Relaxed point defects in InAlB2O6 (R-3)

Each is one defect in a periodic cell, named by the atoms that it adds and removes. Nearby atoms may have rearranged, and its site needn't be the most stable one. Unless it was free, the lattice is the bulk crystal's, which may come from another functional.

O in place of one In atom (Al11B22In10O67, charge -2, atomic moments summing to 0.9 μB), loosely relaxed in r2SCAN:
110
Lattice="-2.3235 -1.3415 9.7582 -9.294 2.683 -4.8791 2.3235 -9.3904 -4.8791" pbc="T T T"
Al -6.931 -4.024 -7.299
O -3.124 -7.821 -6.175
B -6.976 -6.709 -6.231
B -2.334 -6.693 -6.213
O -7.57 -5.463 -6.203
O -7.916 -2.817 -6.189
O -5.612 -6.845 -6.14
O -5.437 -3.778 -6.109
In -4.663 -5.377 -4.866
In -6.994 -1.299 -4.86
O -5.984 -7.92 -3.595
O -1.388 -7.905 -3.574
B -0.04 -7.933 -3.556
O -8.478 -6.938 -3.609
O -3.839 -6.92 -3.555
O 0.79 -6.885 -3.568
O -6.399 -5.276 -3.552
O -1.741 -5.298 -3.576
B -2.324 -4.049 -3.572
O -8.348 -3.91 -3.564
O -3.698 -3.922 -3.559
O -8.754 -1.297 -3.59
O -4.055 -1.266 -3.552
O 0.496 -9.27 -3.537
B -4.627 -8.052 -3.543
B -6.975 -4.027 -3.53
O -6.187 -2.896 -3.545
B -9.263 0.015 -3.507
O -5.993 0.105 -3.523
O -8.43 1.026 -3.396
Al -6.996 -6.737 -2.405
Al -2.339 -6.694 -2.422
Al -4.648 -2.701 -2.428
Al -6.983 1.344 -2.432
O -1.005 -1.53 -1.502
B -2.306 -1.354 -1.383
O -2.906 -8.144 -1.327
O -5.419 -6.489 -1.322
O -0.786 -6.511 -1.329
O -7.927 -5.48 -1.327
O -3.262 -5.477 -1.306
B -4.638 -5.363 -1.328
B 0.008 -5.381 -1.347
O -5.231 -4.123 -1.31
O -0.575 -4.14 -1.345
O -7.766 -2.482 -1.308
O -3.162 -2.47 -1.296
O -5.599 -1.491 -1.309
B -6.971 -1.362 -1.304
O -2.909 -0.093 -1.315
O -7.518 -0.112 -1.227
In -4.698 -8.062 0.005
In -0.005 -8.067 0.013
In -6.998 -4.071 0.008
In -2.293 -3.972 -0.012
In -9.285 0.02 0.009
In -4.648 -0.022 -0.035
O -0.722 0.023 0.525
O -1.781 -7.938 1.225
B -2.343 -6.693 1.292
O -3.714 -6.577 1.301
O -6.146 -5.582 1.293
O -1.547 -5.569 1.298
O -4.062 -3.924 1.313
B -4.655 -2.684 1.332
O -6.024 -2.559 1.315
O -1.366 -2.542 1.333
O -3.854 -1.557 1.321
O -8.495 -1.542 1.326
O -6.359 0.091 1.333
O -6.384 -7.954 1.352
B -6.998 -6.706 1.372
O -8.708 -3.908 1.355
B -9.29 -2.665 1.352
O -8.302 -6.515 1.487
Al -2.301 -9.391 2.431
Al -4.661 -5.364 2.417
Al -0.004 -5.371 2.434
Al -2.337 -1.417 2.478
Al -6.972 -1.336 2.46
O -0.829 -9.095 3.367
O -9.819 1.246 3.448
B -0.022 -8.066 3.504
O -3.115 -5.157 3.53
B -2.322 -4.036 3.532
O -3.271 -0.12 3.513
B -9.315 0.03 3.536
B -4.646 0.002 3.527
O -3.291 -8.156 3.557
O -5.237 -6.784 3.571
O -0.556 -6.756 3.585
O -5.59 -4.137 3.562
O -0.955 -4.14 3.561
B -6.963 -4.009 3.579
O -7.54 -2.762 3.587
O -2.915 -2.794 3.567
O -10.084 -1.137 3.553
O -5.425 -1.132 3.566
O -0.815 -1.12 3.551
O -7.911 -0.16 3.599
In -2.302 -6.686 4.839
In -4.647 -2.687 4.899
O -3.847 -4.287 6.11
O -1.753 -2.6 6.143
O -3.689 -1.199 6.131
O -1.367 -5.232 6.188
B -6.953 -1.353 6.232
B -2.318 -1.344 6.222
O -6.167 -0.225 6.197
Al -2.321 -3.999 7.322

Al in place of one O atom (Al12B22In11O65, charge +1), loosely relaxed in r2SCAN:
110
Lattice="-2.3235 -1.3415 9.7582 -9.294 2.683 -4.8791 2.3235 -9.3904 -4.8791" pbc="T T T"
Al -7.02 -3.917 -7.569
O -5.584 -6.938 -6.361
B -6.88 -6.693 -6.251
O -3.081 -7.836 -6.21
O -7.872 -2.816 -6.225
O -7.308 -5.314 -6.071
Al -5.969 -4.256 -5.178
In -7.025 -1.221 -4.917
In -4.112 -5.645 -4.832
O -6.287 -2.975 -3.772
O -8.491 1.102 -3.655
B -0.002 -8.043 -3.566
O -5.99 -7.88 -3.579
O -1.361 -7.932 -3.553
O -8.511 -6.929 -3.569
O 0.762 -6.892 -3.621
O -1.79 -5.281 -3.59
O -4.081 -1.264 -3.556
O -8.751 -1.247 -3.583
B -9.313 0.01 -3.57
O -6.008 0.124 -3.592
O 0.623 -9.263 -3.538
B -4.637 -8.112 -3.48
B -2.29 -3.978 -3.455
O -8.527 -3.851 -3.515
O -3.761 -7.068 -3.389
O -6.612 -5.197 -3.429
O -3.615 -3.812 -3.363
B -7.199 -3.99 -3.341
Al -6.963 1.317 -2.508
Al -6.991 -6.694 -2.417
Al -2.28 -6.75 -2.358
Al -4.552 -2.656 -2.353
O -7.745 -2.497 -1.405
O -5.599 -1.476 -1.356
B -6.972 -1.355 -1.384
O -7.546 -0.111 -1.36
O -7.539 -8.12 -1.338
O -5.442 -6.461 -1.328
O -0.739 -6.512 -1.304
O -7.948 -5.468 -1.263
O -3.25 -5.5 -1.29
B -4.622 -5.358 -1.348
B 0.034 -5.374 -1.344
O -5.198 -4.097 -1.323
O -0.546 -4.133 -1.336
O -0.915 -1.463 -1.323
B -2.282 -1.328 -1.302
O -2.874 -0.092 -1.309
O -2.877 -8.166 -1.247
O -3.083 -2.437 -1.216
In -0.037 -8.098 0.027
In -9.274 -8.041 -0.024
In -4.65 -8.042 -0.015
In -6.928 -4.014 -0.02
In -2.312 -4.028 0.017
In -4.644 0.003 -0.001
In -9.272 0.074 -0.028
O -3.695 -6.572 1.247
O -8.708 -3.879 1.209
O -6.411 -7.958 1.257
O -1.745 -7.951 1.313
B -6.971 -6.705 1.324
B -2.337 -6.706 1.318
O -8.348 -6.552 1.315
O -6.193 -5.575 1.312
O -1.577 -5.556 1.336
O -4.074 -3.911 1.317
B -4.647 -2.662 1.338
B -9.301 -2.631 1.265
O -6.019 -2.557 1.298
O -1.385 -2.534 1.331
O -8.504 -1.523 1.259
O -3.86 -1.532 1.321
O -6.411 0.028 1.288
Al -2.276 -9.422 2.414
Al -4.648 -5.347 2.385
Al -6.972 -1.353 2.417
Al -2.33 -1.311 2.438
Al -0.091 -5.322 2.469
B -4.52 -8.119 3.41
O -5.02 -6.857 3.368
O -0.768 -9.185 3.547
O -5.738 -4.215 3.527
B -7.117 -4.037 3.498
B -2.34 -3.973 3.546
O -7.597 -2.745 3.532
O -10.076 -1.094 3.503
O -7.911 -0.104 3.527
B -9.278 0.03 3.495
O -3.175 -8.256 3.55
B -0.022 -8.029 3.564
O -0.62 -6.785 3.587
O -3.146 -5.088 3.554
O -0.966 -4.1 3.579
O -2.916 -2.73 3.566
O -5.441 -1.149 3.564
O -0.829 -1.006 3.576
O -3.27 -0.118 3.562
B -4.646 -0.026 3.567
In -2.388 -6.664 4.826
In -4.693 -2.738 4.848
O -1.374 -5.245 6.174
O -3.789 -4.225 6.185
O -1.717 -2.584 6.166
B -2.327 -1.356 6.191
B -6.958 -1.346 6.208
O -3.697 -1.243 6.164
O -6.171 -0.223 6.195
Al -2.295 -4.004 7.286

Al in place of one O atom (Al12B22In11O65, charge +3), loosely relaxed in r2SCAN:
110
Lattice="-2.3235 -1.3415 9.7582 -9.294 2.683 -4.8791 2.3235 -9.3904 -4.8791" pbc="T T T"
Al -7.095 -4.082 -7.798
B -2.257 -6.742 -6.267
O -3.089 -7.831 -6.193
O -5.515 -6.774 -6.191
B -6.87 -6.645 -6.238
O -7.363 -5.283 -6.23
O -7.771 -2.871 -6.11
Al -6.502 -3.931 -5.292
In -4.322 -5.468 -4.839
In -7.025 -1.076 -4.824
O 0.674 -6.91 -3.716
O -6.454 -5.195 -3.661
O -6.282 -2.913 -3.66
O 0.595 -9.265 -3.569
B -0.075 -8.074 -3.616
O -1.425 -7.959 -3.566
O -6.007 -7.906 -3.577
O -8.471 -6.928 -3.596
O -1.755 -5.285 -3.562
O -4.064 -1.27 -3.567
O -8.473 1.128 -3.567
B -4.643 -8.076 -3.524
O -3.833 -6.957 -3.508
B -2.302 -4.02 -3.503
O -8.436 -3.911 -3.504
O -3.677 -3.887 -3.525
O -8.737 -1.239 -3.546
B -9.299 0.022 -3.515
O -5.973 0.153 -3.519
B -7.105 -4.013 -3.273
Al -6.961 -6.728 -2.442
Al -2.3 -6.729 -2.412
Al -4.591 -2.666 -2.407
Al -6.933 1.355 -2.432
O -7.886 -5.437 -1.378
B -4.617 -5.369 -1.362
O -5.226 -4.119 -1.388
O -7.757 -2.48 -1.362
B -6.977 -1.338 -1.358
O -2.883 -8.153 -1.299
O -7.531 -8.118 -1.339
O -5.427 -6.479 -1.343
O -0.69 -6.541 -1.317
O -3.245 -5.489 -1.307
B 0.077 -5.413 -1.294
O -0.464 -4.167 -1.3
O -3.098 -2.486 -1.298
O -5.607 -1.483 -1.35
O -0.941 -1.511 -1.336
B -2.311 -1.358 -1.339
O -7.546 -0.083 -1.316
O -2.879 -0.108 -1.311
O -10.05 1.698 -1.334
In -4.621 -8.064 -0.01
In -0.116 -8.137 0.045
In -6.91 -3.999 -0.013
In -2.297 -4.017 0.008
In -9.278 0.03 -0.004
In -4.665 -0.026 -0.017
O -8.333 -6.619 1.213
O -6.37 -7.96 1.297
O -1.765 -7.945 1.337
B -6.947 -6.724 1.295
B -2.342 -6.693 1.338
O -3.708 -6.573 1.291
O -6.215 -5.568 1.343
O -1.548 -5.567 1.319
O -8.696 -3.951 1.267
O -4.075 -3.926 1.298
B -9.289 -2.686 1.317
B -4.639 -2.672 1.338
O -6.018 -2.565 1.328
O -1.367 -2.528 1.334
O -8.49 -1.58 1.313
O -3.851 -1.548 1.305
O -6.4 0.07 1.315
Al -2.292 -9.409 2.445
Al -4.636 -5.352 2.394
Al -6.962 -1.354 2.425
Al -2.323 -1.308 2.419
Al -0.063 -5.334 2.475
O -0.739 -9.18 3.54
O -3.226 -8.201 3.546
B 0.018 -8.032 3.516
O -5.129 -6.811 3.502
O -3.132 -5.086 3.534
B -2.325 -3.969 3.535
O -10.09 -1.083 3.514
O -3.279 -0.134 3.548
B -9.274 0.033 3.496
B -4.659 -0.024 3.53
O -0.581 -6.792 3.577
O -5.647 -4.221 3.586
O -0.955 -4.111 3.584
O -7.608 -2.864 3.618
O -2.89 -2.721 3.564
O -5.448 -1.154 3.56
O -7.915 -0.143 3.559
B -6.981 -4.068 3.683
In -2.388 -6.637 4.794
In -4.624 -2.676 4.882
O -1.361 -5.291 6.207
O -3.831 -4.248 6.202
O -1.717 -2.598 6.173
B -2.298 -1.354 6.202
B -6.923 -1.341 6.234
O -3.665 -1.215 6.185
O -6.135 -0.226 6.196
Al -2.302 -4.037 7.286
In -2.334 -1.411 9.685

Al in place of one O atom (Al12B22In11O65, charge +5), loosely relaxed in r2SCAN:
110
Lattice="-2.3235 -1.3415 9.7582 -9.294 2.683 -4.8791 2.3235 -9.3904 -4.8791" pbc="T T T"
Al -7.12 -4.007 -7.67
O -3.104 -7.809 -6.169
B -2.267 -6.724 -6.24
O -5.496 -6.727 -6.114
B -6.853 -6.594 -6.149
O -7.292 -5.216 -6.07
O -7.803 -2.876 -6.101
In -6.838 -1.105 -4.851
In -4.313 -5.489 -4.783
Al -7.069 -3.939 -4.767
O -6.002 -2.843 -3.981
B -4.601 -8.119 -3.56
B -0.085 -8.055 -3.583
O -5.972 -8.005 -3.617
O -1.437 -7.962 -3.555
O -8.456 -6.948 -3.579
O 0.673 -6.893 -3.648
O -3.693 -3.911 -3.585
O -8.681 -1.256 -3.588
O -4.015 -1.209 -3.556
O 0.577 -9.257 -3.54
O -3.845 -6.984 -3.477
O -6.541 -5.315 -3.474
O -1.781 -5.307 -3.538
O -8.434 -3.993 -3.542
B -2.315 -4.039 -3.506
B -9.259 -0.001 -3.541
O -5.938 0.2 -3.508
O -8.459 1.13 -3.543
B -7.601 -4.792 -2.797
Al -6.865 -6.958 -2.464
Al -4.674 -2.676 -2.54
Al -2.313 -6.74 -2.386
Al -6.93 1.366 -2.429
O -7.951 -5.344 -1.57
B -4.66 -5.382 -1.35
O -5.271 -4.131 -1.385
O -7.773 -2.494 -1.383
O -3.131 -2.494 -1.359
B -2.325 -1.38 -1.362
B -6.991 -1.339 -1.378
O -2.886 -8.16 -1.264
O -7.612 -8.127 -1.298
O -0.713 -6.556 -1.28
O -5.472 -6.508 -1.307
O -3.291 -5.504 -1.307
B 0.045 -5.414 -1.297
O -0.499 -4.179 -1.329
O -5.626 -1.517 -1.331
O -0.949 -1.514 -1.329
O -7.55 -0.083 -1.331
O -2.868 -0.111 -1.303
O -10.046 1.756 -1.31
In -2.295 -4.004 -0.052
In -9.32 0.021 -0.06
In -4.621 -0.023 -0.065
In -0.297 -8.27 -0.01
In -6.894 -3.948 -0.012
In -0.063 -0.083 0.009
In -4.623 -8.032 0.052
O -8.476 -1.542 1.241
O -6.403 -7.918 1.323
B -6.983 -6.684 1.32
O -8.37 -6.562 1.275
O -3.691 -6.565 1.317
O -6.228 -5.529 1.332
O -1.533 -5.544 1.305
O -4.045 -3.959 1.28
O -8.672 -3.929 1.266
B -9.271 -2.657 1.3
O -1.338 -2.537 1.318
O -3.879 -1.574 1.284
O -6.341 0.039 1.292
O -1.747 -7.924 1.413
B -2.325 -6.666 1.365
B -4.558 -2.724 1.406
O -6.011 -2.718 1.649
Al -4.608 -5.38 2.407
Al -0.074 -5.265 2.449
Al -2.3 -1.328 2.4
Al -7.07 -1.168 2.449
Al -2.318 -9.398 2.486
B -6.451 -3.358 2.959
O -7.535 -2.722 3.4
B -0.132 -7.989 3.529
O -5.156 -6.792 3.52
O -3.122 -5.106 3.543
O -5.598 -4.197 3.536
B -2.341 -3.979 3.529
O -3.328 -0.198 3.483
B -4.707 -0.047 3.511
O -0.759 -9.164 3.608
O -3.237 -8.183 3.591
O -0.623 -6.744 3.586
O -0.968 -4.098 3.561
O -2.907 -2.729 3.552
O -10.082 -1.116 3.561
O -5.509 -1.143 3.587
O -7.963 -0.05 3.588
B -9.335 0.03 3.565
In -2.422 -6.624 4.864
In -4.594 -2.674 4.955
O -1.34 -5.279 6.224
O -3.833 -4.276 6.202
O -1.726 -2.609 6.19
B -2.297 -1.366 6.234
O -3.657 -1.174 6.202
O -6.117 -0.168 6.225
B -6.889 -1.294 6.251
Al -2.308 -4.049 7.31

Al in place of one O atom (Al12B22In11O65, charge -1), loosely relaxed in r2SCAN:
110
Lattice="-2.3235 -1.3415 9.7582 -9.294 2.683 -4.8791 2.3235 -9.3904 -4.8791" pbc="T T T"
Al -7.079 -4.048 -7.707
O -7.913 -3.022 -6.483
O -5.627 -6.913 -6.287
B -6.953 -6.705 -6.272
O -3.107 -7.817 -6.157
B -2.288 -6.712 -6.227
O -7.485 -5.416 -6.249
Al -6.289 -3.36 -5.307
In -4.648 -5.321 -4.85
In -7.059 -1.096 -4.786
O 0.73 -6.969 -3.798
B -0.058 -8.082 -3.633
O -1.413 -7.952 -3.574
O -8.499 1.088 -3.61
B -4.653 -8.003 -3.529
O -6.026 -7.923 -3.538
O -3.857 -6.897 -3.502
O -1.706 -5.279 -3.524
B -2.278 -4.015 -3.456
O -8.359 -3.906 -3.509
O -4.101 -1.275 -3.534
O -5.965 0.223 -3.453
O -8.84 -1.227 -3.397
O -3.605 -3.879 -3.344
O -6.141 -3.125 -3.262
O -6.52 -5.39 -3.25
B -7.021 -4.161 -3.195
Al -2.333 -6.718 -2.424
Al -6.957 1.351 -2.41
Al -7.004 -6.773 -2.333
Al -4.61 -2.734 -2.335
B 0.038 -5.449 -1.425
O -7.551 -8.122 -1.266
O -2.893 -8.132 -1.303
O -0.794 -6.537 -1.312
O -3.239 -5.536 -1.256
O -0.465 -4.169 -1.309
O -7.789 -2.472 -1.292
O -5.607 -1.485 -1.307
O -0.941 -1.492 -1.334
B -6.982 -1.359 -1.333
B -2.309 -1.351 -1.319
O -7.535 -0.101 -1.307
O -2.887 -0.104 -1.32
O -5.426 -6.528 -1.21
O -7.976 -5.512 -1.191
B -4.614 -5.416 -1.242
O -5.145 -4.158 -1.151
O -3.1 -2.462 -1.223
In -4.622 -8.087 0.031
In 0.043 -8.065 0.021
In -2.273 -4.055 0.013
In -6.932 -4.017 0.003
In -0.021 -0.053 -0.023
In -9.292 0.049 -0.026
In -4.659 -0.015 -0.03
O -8.742 -3.917 1.149
O -5.964 -2.507 1.197
O -8.492 -1.529 1.227
O 0.764 -9.632 1.335
O -6.386 -7.96 1.324
O -1.742 -7.973 1.294
B -6.957 -6.721 1.344
B -2.326 -6.726 1.332
O -8.339 -6.614 1.271
O -3.691 -6.591 1.317
O -1.535 -5.6 1.329
O -4.037 -3.92 1.341
B -4.611 -2.669 1.306
B -9.287 -2.649 1.256
O -1.428 -2.511 1.32
O -3.841 -1.526 1.319
O -6.384 0.141 1.273
O -1.755 0.091 1.3
O -6.204 -5.58 1.359
B -0.066 -2.67 1.404
Al -6.918 -1.247 2.333
Al -2.299 -9.408 2.421
Al -4.659 -5.362 2.442
Al -0.04 -5.364 2.483
Al -2.355 -1.32 2.452
O -7.388 -2.601 3.307
B -7.021 -3.872 3.355
O -10.094 -1.045 3.435
O -0.793 -9.215 3.532
O -3.242 -8.211 3.549
O -5.136 -6.803 3.531
O -0.632 -6.819 3.542
O -5.655 -4.174 3.518
O -5.399 -1.09 3.534
O -7.911 -0.079 3.533
B -9.276 0.033 3.488
B -4.616 0.026 3.547
B -0.036 -8.064 3.567
O -3.149 -5.105 3.554
O -0.995 -4.138 3.612
B -2.354 -3.981 3.559
O -2.931 -2.737 3.581
O -0.834 -1.09 3.556
O -3.246 -0.083 3.564
In -2.395 -6.651 4.814
In -4.728 -2.714 4.848
O -1.364 -5.241 6.158
O -3.802 -4.238 6.183
O -1.743 -2.593 6.157
B -2.349 -1.364 6.188
O -3.718 -1.255 6.168
O -6.125 -0.241 6.191
B -6.946 -1.345 6.268
Al -2.293 -4.028 7.274

Al in place of one O atom (Al12B22In11O65, charge -3), loosely relaxed in r2SCAN:
110
Lattice="-2.3235 -1.3415 9.7582 -9.294 2.683 -4.8791 2.3235 -9.3904 -4.8791" pbc="T T T"
O -7.985 -2.991 -6.768
O -7.233 -5.375 -6.735
B -6.847 -6.67 -6.459
O -5.54 -6.933 -6.299
O -3.09 -7.851 -6.206
B -2.309 -6.721 -6.247
Al -6.719 -3.889 -5.59
In -4.693 -5.243 -4.77
In -6.991 -1.455 -4.724
O 0.75 -6.996 -3.948
B -0.043 -8.08 -3.7
O -1.401 -7.922 -3.629
O -1.762 -5.254 -3.601
O -8.504 1.131 -3.598
B -4.646 -8.021 -3.512
O -6.012 -7.886 -3.52
O -3.846 -6.913 -3.524
B -2.301 -3.993 -3.462
O -4.084 -1.289 -3.493
B -9.327 0.033 -3.483
O -6.006 0.116 -3.513
O -8.493 -7.028 -3.378
O -8.799 -1.2 -3.356
O -3.628 -3.865 -3.301
O -6.446 -5.275 -3.076
O -8.301 -3.8 -3.067
B -6.967 -4.02 -3.032
O -6.127 -2.961 -3.008
Al -2.347 -6.727 -2.452
Al -6.928 1.326 -2.455
Al -7.008 -6.75 -2.3
Al -9.331 -2.616 -2.282
Al -4.576 -2.696 -2.247
B -0.014 -5.438 -1.594
O -0.862 -6.47 -1.496
O -0.924 -1.479 -1.352
O -2.906 -8.158 -1.335
O -3.236 -5.548 -1.258
O -0.485 -4.144 -1.349
B -2.29 -1.338 -1.317
O -2.882 -0.104 -1.333
O -7.519 -0.046 -1.284
O -5.416 -6.529 -1.175
O -8.011 -5.511 -1.166
B -4.603 -5.417 -1.198
O -3.064 -2.459 -1.188
O -5.581 -1.439 -1.177
B -6.962 -1.3 -1.219
O -7.806 -2.353 -1.08
O -5.084 -4.148 -1.042
In -4.57 -8.104 0.013
In -2.25 -4.083 0.027
In -6.917 -4.012 -0.015
In -4.652 0.02 0.014
In -9.29 0.14 -0.011
In 0.226 -7.946 0.105
O -8.236 -6.602 1.031
O -8.738 -3.834 1.031
B -6.893 -6.742 1.245
B -9.308 -2.591 1.22
O -1.777 0.077 1.215
O -6.323 -7.987 1.3
O -1.781 -7.968 1.318
O -3.687 -6.561 1.325
O -6.152 -5.596 1.315
B -4.627 -2.677 1.349
O -5.991 -2.547 1.302
O -1.406 -2.511 1.315
O -8.531 -1.467 1.303
O -3.853 -1.545 1.302
O -6.398 0.114 1.322
B -2.317 -6.72 1.356
O -1.513 -5.59 1.358
O -4.034 -3.915 1.396
Al -9.326 -5.351 1.796
Al -2.303 -9.407 2.391
Al -6.967 -1.321 2.416
Al -2.353 -1.286 2.431
Al -4.694 -5.364 2.461
B -7.194 -4.037 3.376
O -7.5 -2.711 3.409
O -0.811 -9.198 3.489
O -3.265 -8.208 3.523
B -0.063 -8.038 3.548
O -5.164 -6.816 3.536
O -10.081 -1.127 3.527
O -0.796 -0.995 3.498
O -3.283 -0.112 3.461
B -4.618 -0.006 3.517
O -0.685 -6.799 3.594
O -3.177 -5.065 3.574
O -5.779 -4.258 3.56
O -1.012 -4.083 3.634
B -2.373 -3.946 3.575
O -2.938 -2.706 3.582
O -5.438 -1.124 3.567
O -7.894 -0.132 3.575
B -9.265 -0.046 3.558
O -9.828 1.212 3.636
In -2.436 -6.647 4.799
In -4.765 -2.737 4.837
O -1.384 -5.198 6.101
O -1.75 -2.631 6.145
O -3.827 -4.217 6.195
B -2.339 -1.383 6.239
O -3.711 -1.258 6.152
O -6.163 -0.267 6.192
B -6.973 -1.379 6.256
Al -2.266 -4.035 7.292
In -2.326 -1.387 9.676

Al in place of one O atom (Al12B22In11O65, charge +2, atomic moments summing to 0.7 μB), loosely relaxed in r2SCAN:
110
Lattice="-2.3235 -1.3415 9.7582 -9.294 2.683 -4.8791 2.3235 -9.3904 -4.8791" pbc="T T T"
Al -7.05 -4 -7.719
O -5.542 -6.871 -6.265
B -2.243 -6.753 -6.288
O -3.089 -7.836 -6.204
B -6.873 -6.681 -6.246
O -7.347 -5.319 -6.158
O -7.767 -2.902 -6.122
Al -6.28 -4.025 -5.304
In -7.022 -1.135 -4.864
In -4.295 -5.502 -4.847
O 0.717 -6.899 -3.672
O -6.294 -2.949 -3.724
O 0.608 -9.265 -3.556
B -0.038 -8.06 -3.593
O -5.999 -7.883 -3.577
O -1.393 -7.947 -3.563
O -8.497 -6.938 -3.577
O -1.753 -5.281 -3.555
O -4.075 -1.275 -3.568
O -8.741 -1.244 -3.557
O -5.99 0.139 -3.553
O -8.481 1.114 -3.605
B -4.638 -8.072 -3.51
O -3.801 -6.978 -3.475
O -6.552 -5.212 -3.487
B -2.29 -4.005 -3.479
O -8.494 -3.888 -3.496
O -3.646 -3.866 -3.465
B -9.304 0.014 -3.537
B -7.163 -4.01 -3.302
Al -6.945 1.336 -2.463
Al -6.981 -6.7 -2.422
Al -2.283 -6.733 -2.393
Al -4.572 -2.674 -2.395
O -5.201 -4.11 -1.355
O -7.749 -2.493 -1.386
O -5.599 -1.487 -1.363
B -6.972 -1.352 -1.375
O -2.878 -8.151 -1.286
O -7.535 -8.115 -1.336
O -5.429 -6.472 -1.323
O -0.693 -6.542 -1.308
O -7.932 -5.457 -1.298
O -3.239 -5.497 -1.296
B -4.614 -5.366 -1.349
B 0.093 -5.423 -1.294
O -0.453 -4.173 -1.297
O -3.085 -2.474 -1.274
O -0.927 -1.497 -1.327
B -2.296 -1.351 -1.327
O -7.541 -0.103 -1.336
O -2.876 -0.108 -1.313
In -4.631 -8.052 -0.007
In -0.075 -8.125 0.048
In -6.909 -4.01 -0.022
In -2.295 -4.026 0.012
In -4.656 -0.02 -0.015
In -9.275 0.056 -0.015
O -8.694 -3.905 1.221
O -6.386 -7.96 1.283
O -1.764 -7.951 1.323
B -6.958 -6.718 1.308
B -2.345 -6.701 1.335
O -8.343 -6.596 1.259
O -3.709 -6.576 1.289
O -6.207 -5.573 1.33
O -1.568 -5.563 1.331
O -4.073 -3.919 1.304
B -9.288 -2.651 1.285
B -4.639 -2.666 1.331
O -6.014 -2.551 1.303
O -1.375 -2.533 1.329
O -8.496 -1.54 1.279
O -3.849 -1.539 1.305
O -6.4 0.071 1.304
Al -2.292 -9.416 2.43
Al -4.651 -5.347 2.396
Al -6.964 -1.34 2.417
Al -2.326 -1.311 2.427
Al -0.079 -5.334 2.476
O -0.766 -9.183 3.544
O -3.214 -8.223 3.549
B -0.013 -8.031 3.549
O -5.097 -6.824 3.476
O -3.146 -5.085 3.549
O -5.698 -4.198 3.543
B -7.055 -4.018 3.545
B -2.335 -3.971 3.542
O -10.074 -1.083 3.511
O -7.908 -0.108 3.54
B -9.271 0.039 3.496
B -4.647 -0.017 3.541
O -0.615 -6.788 3.587
O -0.964 -4.111 3.584
O -7.594 -2.757 3.564
O -2.904 -2.726 3.564
O -5.441 -1.14 3.556
O -0.789 -1.01 3.554
O -3.27 -0.123 3.552
In -2.392 -6.648 4.809
In -4.664 -2.709 4.859
O -1.361 -5.275 6.202
O -3.809 -4.239 6.203
O -1.721 -2.6 6.171
B -2.317 -1.365 6.198
B -6.94 -1.349 6.22
O -3.686 -1.238 6.176
O -6.151 -0.232 6.191
Al -2.29 -4.03 7.292
In -2.319 -1.376 9.705

Al in place of one O atom (Al12B22In11O65, charge +4, atomic moments summing to 0.6 μB), loosely relaxed in r2SCAN:
110
Lattice="-2.3235 -1.3415 9.7582 -9.294 2.683 -4.8791 2.3235 -9.3904 -4.8791" pbc="T T T"
Al -7.104 -4.014 -7.617
O -3.105 -7.819 -6.193
O -5.57 -6.817 -6.205
B -6.913 -6.675 -6.171
B -2.271 -6.731 -6.239
O -7.77 -2.929 -6.083
O -7.438 -5.334 -6.036
In -4.438 -5.308 -4.945
Al -6.897 -4.018 -4.758
In -6.861 -1.141 -4.837
O -6.06 -2.789 -3.836
O -5.976 -7.989 -3.633
B -4.596 -8.048 -3.612
B -0.073 -8.049 -3.574
O -1.427 -7.947 -3.567
O -8.459 -6.953 -3.56
O -3.862 -6.898 -3.581
O 0.697 -6.896 -3.633
O -8.423 -3.984 -3.553
O -8.701 -1.258 -3.586
B -9.28 -0.006 -3.553
O -8.475 1.116 -3.577
O 0.573 -9.262 -3.532
O -1.751 -5.281 -3.526
B -2.301 -4.017 -3.487
O -3.659 -3.879 -3.522
O -4.01 -1.195 -3.545
O -5.943 0.207 -3.52
O -6.564 -5.325 -3.392
B -7.636 -4.777 -2.77
Al -6.86 -6.955 -2.47
Al -4.675 -2.668 -2.524
Al -2.338 -6.715 -2.437
Al -6.955 1.363 -2.434
O -7.981 -5.327 -1.53
B -4.659 -5.381 -1.352
O -5.258 -4.13 -1.356
O -7.776 -2.505 -1.371
B -6.987 -1.356 -1.372
B -2.314 -1.376 -1.35
O -7.604 -8.127 -1.295
O -2.899 -8.139 -1.302
O -0.72 -6.55 -1.298
O -5.47 -6.509 -1.303
O -3.289 -5.506 -1.314
B 0.069 -5.436 -1.285
O -0.461 -4.188 -1.313
O -3.122 -2.483 -1.334
O -5.622 -1.524 -1.294
O -0.938 -1.513 -1.324
O -7.549 -0.105 -1.347
O -2.859 -0.107 -1.302
In -2.285 -4.018 -0.06
In -9.307 0.013 -0.066
In -4.626 -0.015 -0.068
In -0.213 -8.233 -0.034
In -4.627 -8.027 0.041
In -6.893 -3.956 -0.003
In -0.056 -0.071 0.017
O -8.46 -1.544 1.239
O -6.405 -7.917 1.315
B -6.984 -6.684 1.334
B -2.311 -6.681 1.345
O -8.371 -6.557 1.293
O -3.678 -6.574 1.305
O -1.529 -5.553 1.295
O -6.222 -5.532 1.344
O -4.042 -3.959 1.278
O -8.663 -3.937 1.277
B -9.254 -2.665 1.305
O -1.36 -2.548 1.304
O -3.885 -1.568 1.292
O -6.338 0.094 1.285
O -1.731 -7.937 1.382
B -4.558 -2.724 1.407
O -6.008 -2.711 1.657
Al -4.596 -5.385 2.404
Al -0.069 -5.276 2.438
Al -2.316 -1.343 2.408
Al -7.057 -1.142 2.438
Al -2.312 -9.398 2.473
B -6.447 -3.35 2.969
O -7.527 -2.704 3.413
B -0.148 -7.983 3.545
O -5.128 -6.797 3.505
O -3.116 -5.119 3.538
O -5.577 -4.18 3.541
B -2.345 -3.987 3.526
O -2.928 -2.744 3.549
O -3.337 -0.186 3.485
B -4.709 -0.022 3.503
O -0.772 -9.163 3.615
O -3.235 -8.199 3.594
O -0.653 -6.741 3.58
O -0.973 -4.104 3.553
O -10.06 -1.124 3.56
O -5.514 -1.121 3.587
O -0.809 -1.021 3.566
B -9.325 0.029 3.568
O -7.954 -0.04 3.581
In -2.418 -6.631 4.871
In -4.597 -2.675 4.962
O -1.323 -5.282 6.226
O -3.798 -4.261 6.204
O -1.715 -2.615 6.196
B -2.29 -1.371 6.24
B -6.896 -1.288 6.245
O -3.652 -1.188 6.209
O -6.115 -0.165 6.213
Al -2.286 -4.054 7.319
